Relaxed structures: I-42d SiO2(101) on R-3c IrF3(0001)

2 cells of SiO2(101) on 2 of IrF3(0001), with [010] along [1-210]; the film is strained by +0.1% and −3.6% in the plane and +0.6% along its normal. The learned potential PET-MAD placed the film on the substrate, for up to three pairs of terminations. DFT then relaxed up to 6 Å on each side of the interface, with the rest of the substrate held and the rest of the film rigid, and the same atoms of each slab alone.

The interface (48 F, 16 Ir, 40 O and 20 Si atoms), relaxed in r2SCAN+rVV10:
124
Lattice="4.8882 0 0 0 8.4665 0 0 0 53.76" pbc="T T F"
F 3.887 3.085 7.407
F 3.041 5.854 7.484
Ir 4.754 4.928 7.645
F 1.517 3.816 7.77
F 0.719 6.734 7.825
F 3.094 8.405 7.822
F 0.977 1.347 8.009
Ir 2.38 7.048 8.93
Ir 0.244 2.783 8.953
F 4.108 1.48 10.083
F 1.608 5.569 10.134
F 4.062 7.103 10.058
F 1.685 8.415 10.219
F 1.693 2.677 10.298
F 4.16 4.165 10.258
Ir 4.886 0.01 11.289
Ir 2.465 4.212 11.334
F 0.789 1.455 12.463
F 3.309 2.822 12.463
F 0.789 4.19 12.463
F 3.234 5.688 12.463
F 0.865 7.056 12.463
F 3.234 8.423 12.463
Ir 2.444 1.411 13.597
Ir 0 5.644 13.597
F 1.579 0 14.731
F 4.099 1.367 14.731
F 1.655 2.866 14.731
F 4.023 4.233 14.731
F 1.655 5.601 14.731
F 4.099 7.099 14.731
Ir 0 2.822 15.864
Ir 2.444 7.056 15.864
F 3.234 0.044 16.998
F 0.865 1.411 16.998
F 3.234 2.778 16.998
F 0.789 4.277 16.998
F 3.309 5.644 16.998
F 0.789 7.012 16.998
Ir 0 0 18.132
Ir 2.444 4.233 18.132
F 4.101 1.451 19.268
F 1.6 2.795 19.263
F 4.097 4.249 19.284
F 1.642 5.669 19.293
F 4.025 7.076 19.284
F 1.65 8.378 19.264
Ir 2.442 1.358 20.394
Ir 0.008 5.694 20.455
F 0.787 1.268 21.501
F 3.221 2.846 21.489
F 0.87 4.278 21.571
F 3.19 5.712 21.556
F 0.85 7.086 21.63
F 3.293 8.402 21.553
Ir 4.872 2.738 22.586
Ir 2.542 7.051 22.842
F 4.154 1.316 23.674
F 1.626 2.5 23.679
F 4 4.176 23.652
F 4.088 6.984 23.977
F 1.743 5.735 24.134
F 2.07 0.02 24.741
Ir 2.325 3.978 24.803
O 0.593 3.938 25.801
O 3.105 2.269 25.858
Si 2.14 0.907 26.059
O 0.639 1.363 26.402
Si 4.664 2.738 26.424
O 2.683 8.464 27.282
O 4.295 3.185 27.927
Si 2.49 0.045 28.906
O 4.561 5.634 29.121
O 1.919 1.531 29.195
Si 4.167 4.079 29.244
O 1.485 7.418 29.533
O 3.907 8.194 29.619
O 2.609 4.059 29.663
Si 0.008 6.959 29.984
Si 1.743 2.8 30.171
O 0.22 3.315 30.34
O 2.381 2.365 31.576
O 4.825 6.598 31.576
Si 1.861 2.276 33.099
Si 4.305 6.51 33.099
O 0.67 1.195 33.185
O 3.114 5.428 33.185
O 1.25 3.672 33.62
O 3.694 7.905 33.62
Si 4.305 0.836 34.137
O 3.114 1.918 34.051
Si 1.861 5.069 34.137
O 0.67 6.151 34.051
O 4.825 0.752 35.66
O 2.381 4.985 35.66
Si 4.305 0.663 37.183
Si 1.861 4.896 37.183
O 0.67 3.815 37.27
O 3.114 8.048 37.27
O 3.694 2.059 37.704
O 1.25 6.292 37.704
O 0.67 0.304 38.135
O 3.114 4.538 38.135
Si 4.305 3.456 38.221
Si 1.861 7.689 38.221
O 4.825 3.372 39.745
O 2.381 7.605 39.745
Si 4.049 3.53 41.145
Si 1.788 7.734 41.232
O 2.775 2.576 41.298
O 0.577 6.693 41.348
O 3.525 5.013 41.425
O 1.074 0.706 41.489
Si 4.178 6.28 42.197
Si 1.597 2.013 42.259
O 3.018 7.41 42.269
O 0.307 3.184 42.36
O 4.8 5.7 43.601
O 2.021 1.608 43.724
Si 4.697 4.158 44.069
O 3.169 3.823 44.205
Si 2.292 2.629 45.029
O 0.843 3.441 45.01
O 2.906 2.054 46.297

The strained slab of I-42d SiO2(101) alone (40 O and 20 Si atoms), relaxed in r2SCAN+rVV10:
60
Lattice="4.8882 0 0 0 8.4665 0 0 0 34.56" pbc="T T F"
O 4.715 3.417 6.529
Si 0.152 2.919 7.91
O 1.701 2.482 8.375
O 4.251 1.516 8.528
Si 2.751 1.506 8.971
O 4.633 3.926 9.234
O 2.235 0.054 9.439
O 2.967 2.476 10.739
Si 4.2 3.703 10.717
O 0.548 6.835 10.791
Si 1.709 7.951 10.852
O 3.599 5.006 11.455
O 1.101 0.774 11.631
O 0.532 3.271 11.701
O 2.986 7.48 11.717
Si 4.226 6.462 11.809
Si 1.728 2.228 11.861
O 2.405 2.338 13.308
O 4.849 6.571 13.308
Si 1.885 2.25 14.831
Si 4.329 6.483 14.831
O 0.694 1.168 14.917
O 3.138 5.402 14.917
O 1.274 3.645 15.352
O 3.718 7.879 15.352
O 3.138 1.891 15.783
O 0.694 6.124 15.783
Si 4.329 0.809 15.869
Si 1.885 5.043 15.869
O 4.849 0.725 17.393
O 2.405 4.958 17.393
Si 4.329 0.637 18.915
Si 1.885 4.87 18.915
O 0.694 3.788 19.002
O 3.138 8.022 19.002
O 3.718 2.032 19.436
O 1.274 6.265 19.436
O 0.694 0.278 19.867
O 3.138 4.511 19.867
Si 4.329 3.429 19.953
Si 1.885 7.663 19.953
O 4.849 3.345 21.477
O 2.405 7.578 21.477
Si 4.073 3.503 22.877
O 2.799 2.55 23.03
Si 1.813 7.707 22.964
O 0.602 6.666 23.08
O 1.098 0.68 23.221
O 3.549 4.987 23.157
Si 4.202 6.254 23.929
Si 1.621 1.986 23.991
O 3.042 7.384 24.001
O 0.332 3.158 24.092
O 4.824 5.674 25.333
O 2.046 1.581 25.456
Si 4.722 4.131 25.801
O 3.194 3.796 25.937
O 0.867 3.414 26.742
Si 2.317 2.603 26.761
O 2.93 2.027 28.029

The interface (48 F, 16 Ir, 40 O and 20 Si atoms), relaxed in r2SCAN+rVV10:
124
Lattice="4.8882 0 0 0 8.4665 0 0 0 51.2" pbc="T T F"
F 3.887 3.085 6.617
F 3.041 5.854 6.694
Ir 4.754 4.928 6.855
F 1.517 3.816 6.98
F 0.719 6.734 7.036
F 3.094 8.405 7.033
F 0.977 1.347 7.219
Ir 2.38 7.048 8.14
Ir 0.244 2.783 8.163
F 4.108 1.48 9.293
F 1.608 5.569 9.345
F 4.062 7.103 9.268
F 1.685 8.415 9.429
F 1.693 2.677 9.508
F 4.16 4.165 9.468
Ir 4.886 0.01 10.499
Ir 2.465 4.212 10.544
F 0.789 1.455 11.674
F 3.309 2.822 11.674
F 0.789 4.19 11.674
F 3.234 5.688 11.674
F 0.865 7.056 11.674
F 3.234 8.423 11.674
Ir 2.444 1.411 12.807
Ir 0 5.644 12.807
F 1.579 0 13.941
F 4.099 1.367 13.941
F 1.655 2.866 13.941
F 4.023 4.233 13.941
F 1.655 5.601 13.941
F 4.099 7.099 13.941
Ir 0 2.822 15.075
Ir 2.444 7.056 15.075
F 3.234 0.044 16.208
F 0.865 1.411 16.208
F 3.234 2.778 16.208
F 0.789 4.277 16.208
F 3.309 5.644 16.208
F 0.789 7.012 16.208
Ir 0 0 17.342
Ir 2.444 4.233 17.342
F 4.085 1.456 18.443
F 1.646 2.77 18.493
F 4.086 4.264 18.513
F 1.592 5.671 18.469
F 3.973 7.103 18.472
F 1.639 8.422 18.506
Ir 4.854 5.743 19.634
Ir 2.51 1.363 19.669
F 3.437 2.801 20.645
F 3.036 5.933 20.588
F 0.901 4.306 20.699
F 0.807 7.288 20.651
F 3.361 0.005 20.904
F 1.087 1.321 21.091
Ir 0.078 2.848 21.912
Ir 2.294 7.123 21.988
F 3.781 4.429 22.297
F 1.104 5.814 22.894
F 4.225 1.441 23.021
F 1.554 2.927 23.375
F 3.454 6.518 23.634
Ir 2.529 4.652 23.77
F 1.751 8.401 23.798
O 4.006 3.641 24.572
Si 1.779 0.113 25.4
O 1.369 4.8 25.595
O 0.264 0.389 25.803
O 2.744 1.308 25.876
Si 4.731 4.136 25.87
O 2.227 7.221 26.14
Si 4.188 1.38 26.617
Si 2.312 5.704 26.636
O 3.863 5.266 26.662
O 4.886 2.83 26.81
O 3.989 0.868 28.138
O 1.652 5.392 28.081
Si 4.543 1.087 29.63
Si 2.111 5.346 29.637
O 0.84 2.18 29.727
O 3.29 6.432 29.744
O 2.716 3.935 30.156
O 0.272 8.169 30.156
O 3.296 1.456 30.587
O 0.852 5.69 30.587
Si 2.105 2.538 30.674
Si 4.549 6.772 30.674
O 1.585 2.623 32.197
O 4.029 6.856 32.197
Si 2.105 2.711 33.72
Si 4.549 6.944 33.72
O 3.296 3.792 33.806
O 0.852 8.026 33.806
O 2.716 1.315 34.24
O 0.272 5.549 34.24
O 0.852 3.07 34.671
O 3.296 7.303 34.671
Si 4.549 4.152 34.758
Si 2.105 8.385 34.758
O 1.585 0.002 36.281
O 4.029 4.236 36.281
Si 2.105 0.091 37.804
Si 4.549 4.324 37.804
O 3.296 1.172 37.89
O 0.852 5.405 37.89
O 0.272 2.929 38.325
O 2.716 7.162 38.325
O 0.852 0.45 38.756
Si 4.549 1.531 38.842
O 3.296 4.683 38.756
Si 2.105 5.765 38.842
O 4.043 1.577 40.372
O 1.603 5.871 40.388
Si 4.531 1.769 41.902
Si 2.129 5.727 41.903
O 0.885 2.754 41.981
O 3.19 6.974 42.143
O 2.805 4.391 42.349
O 0.308 0.277 42.358
Si 4.686 7.285 42.449
O 3.262 1.933 42.848
O 0.815 6.149 42.811
Si 2.084 3.061 43.116
O 1.565 3.31 44.537

The strained slab of I-42d SiO2(101) alone (40 O and 20 Si atoms), relaxed in r2SCAN+rVV10:
60
Lattice="4.8882 0 0 0 8.4665 0 0 0 33.6" pbc="T T F"
O 2.896 3.144 6.88
O 3.533 0.7 7.863
Si 2.574 1.998 8.045
Si 3.273 4.264 8.05
O 2.333 5.581 7.96
O 4.775 4.809 8.218
O 1.088 1.43 8.261
Si 4.829 0.42 8.795
Si 0.989 5.822 8.834
O 0.465 7.354 8.763
O 2.937 3.126 9.22
O 4.268 0.835 10.255
O 1.408 5.387 10.331
Si 4.563 1.08 11.816
Si 2.079 5.32 11.8
O 0.829 2.193 11.922
O 3.294 6.387 11.883
O 2.71 3.92 12.335
O 0.266 8.153 12.335
O 3.29 1.441 12.766
O 0.846 5.674 12.766
Si 2.099 2.523 12.853
Si 4.543 6.756 12.853
O 1.579 2.607 14.376
O 4.023 6.84 14.376
Si 2.099 2.695 15.899
Si 4.543 6.928 15.899
O 3.29 3.777 15.985
O 0.846 8.01 15.985
O 2.71 1.3 16.42
O 0.266 5.533 16.42
O 0.846 3.054 16.85
Si 4.543 4.136 16.937
O 3.29 7.287 16.85
Si 2.099 8.369 16.937
O 4.023 4.22 18.46
O 1.579 8.453 18.46
Si 2.099 0.075 19.983
Si 4.543 4.308 19.983
O 3.29 1.157 20.069
O 0.846 5.39 20.069
O 0.266 2.913 20.504
O 2.71 7.146 20.504
O 0.846 0.434 20.935
O 3.29 4.667 20.935
Si 4.543 1.516 21.021
Si 2.099 5.749 21.021
O 4.037 1.561 22.551
O 1.597 5.855 22.567
Si 4.525 1.753 24.081
Si 2.123 5.711 24.082
O 0.879 2.739 24.16
O 3.184 6.959 24.322
O 0.302 0.261 24.538
O 2.799 4.375 24.528
Si 4.68 7.269 24.628
O 3.256 1.917 25.027
O 0.809 6.134 24.99
Si 2.078 3.045 25.295
O 1.559 3.295 26.716

The interface (48 F, 16 Ir, 40 O and 20 Si atoms), relaxed in r2SCAN+rVV10:
124
Lattice="4.8882 0 0 0 8.4665 0 0 0 53.76" pbc="T T F"
F 0.985 0.244 7.27
F 1.839 3.008 7.398
Ir 0.125 2.086 7.527
F 3.359 0.984 7.638
F 4.171 3.898 7.717
F 1.792 5.57 7.718
F 3.893 6.98 7.902
Ir 2.514 4.221 8.824
Ir 4.641 8.421 8.828
F 0.835 4.272 9.947
F 3.284 2.744 10.018
F 0.78 7.122 9.966
F 0.733 1.344 10.134
F 3.208 5.597 10.104
F 3.212 8.319 10.189
Ir 2.426 1.391 11.222
Ir 0.009 5.655 11.175
F 1.579 0 12.353
F 4.099 1.367 12.353
F 1.655 2.866 12.353
F 4.023 4.233 12.353
F 1.655 5.601 12.353
F 4.099 7.099 12.353
Ir 0 2.822 13.486
Ir 2.444 7.056 13.486
F 3.234 0.044 14.62
F 0.865 1.411 14.62
F 3.234 2.778 14.62
F 0.789 4.277 14.62
F 3.309 5.644 14.62
F 0.789 7.012 14.62
Ir 0 0 15.754
Ir 2.444 4.233 15.754
F 4.099 1.455 16.887
F 1.579 2.822 16.887
F 4.099 4.19 16.887
F 1.655 5.688 16.887
F 4.023 7.056 16.887
F 1.655 8.423 16.887
Ir 2.444 1.411 18.021
Ir 0 5.644 18.021
F 0.786 1.404 19.145
F 3.237 2.865 19.148
F 3.304 8.448 19.148
F 0.871 4.261 19.171
F 3.247 5.6 19.184
F 0.808 7.087 19.172
Ir 4.872 2.849 20.289
Ir 2.459 7.056 20.325
F 1.72 2.862 21.314
F 1.681 0.084 21.419
F 4.006 1.423 21.373
F 3.979 4.207 21.457
F 1.573 5.678 21.503
F 4.098 7.025 21.495
Ir 0.042 0.039 22.563
Ir 2.286 4.19 22.651
F 0.9 1.533 23.612
F 3.258 8.322 23.636
F 3.098 2.77 23.812
F 0.815 7.231 23.781
F 1.039 4.543 24.022
Ir 2.454 1.15 24.85
F 1.398 2.761 25.993
O 3.237 8.429 26.122
Si 1.409 3.434 27.464
O 2.37 4.705 27.54
Si 3.947 7.971 27.478
O 0.461 0.313 27.571
O 4.316 6.406 27.706
O 4.806 3.829 27.876
Si 3.773 5.014 28.291
O 2.028 2.269 28.369
Si 1.577 0.737 28.644
O 2.908 8.299 28.698
O 3.534 4.994 29.906
O 0.871 0.687 30.081
Si 3.931 5.047 31.483
Si 1.485 0.811 31.553
O 2.666 1.905 31.616
O 0.225 6.136 31.618
O 4.54 3.649 32.042
O 2.096 7.883 32.042
O 0.232 1.17 32.473
O 2.676 5.404 32.473
Si 3.929 2.252 32.56
Si 1.485 6.485 32.56
O 3.409 2.336 34.083
O 0.965 6.57 34.083
Si 3.929 2.425 35.606
Si 1.485 6.658 35.606
O 0.232 3.506 35.692
O 2.676 7.739 35.692
O 4.54 1.029 36.127
O 2.096 5.262 36.127
O 2.676 2.783 36.557
Si 1.485 3.865 36.644
O 0.232 7.017 36.557
Si 3.929 8.099 36.644
O 0.965 3.95 38.167
O 3.409 8.183 38.167
Si 1.485 4.038 39.69
Si 3.929 8.271 39.69
O 0.232 0.886 39.776
O 2.676 5.119 39.776
O 2.096 2.642 40.211
O 4.54 6.876 40.211
O 2.676 0.163 40.642
O 0.232 4.397 40.642
Si 1.485 1.245 40.728
Si 3.929 5.479 40.728
O 0.983 1.351 42.274
O 3.423 5.524 42.258
Si 1.509 1.207 43.789
Si 3.911 5.716 43.788
O 0.265 6.701 43.867
O 2.57 2.455 44.029
O 4.576 4.224 44.245
O 2.186 8.338 44.235
Si 4.067 2.766 44.336
O 0.195 1.63 44.697
O 2.642 5.88 44.734
Si 1.464 7.008 45.002
O 0.945 7.257 46.423
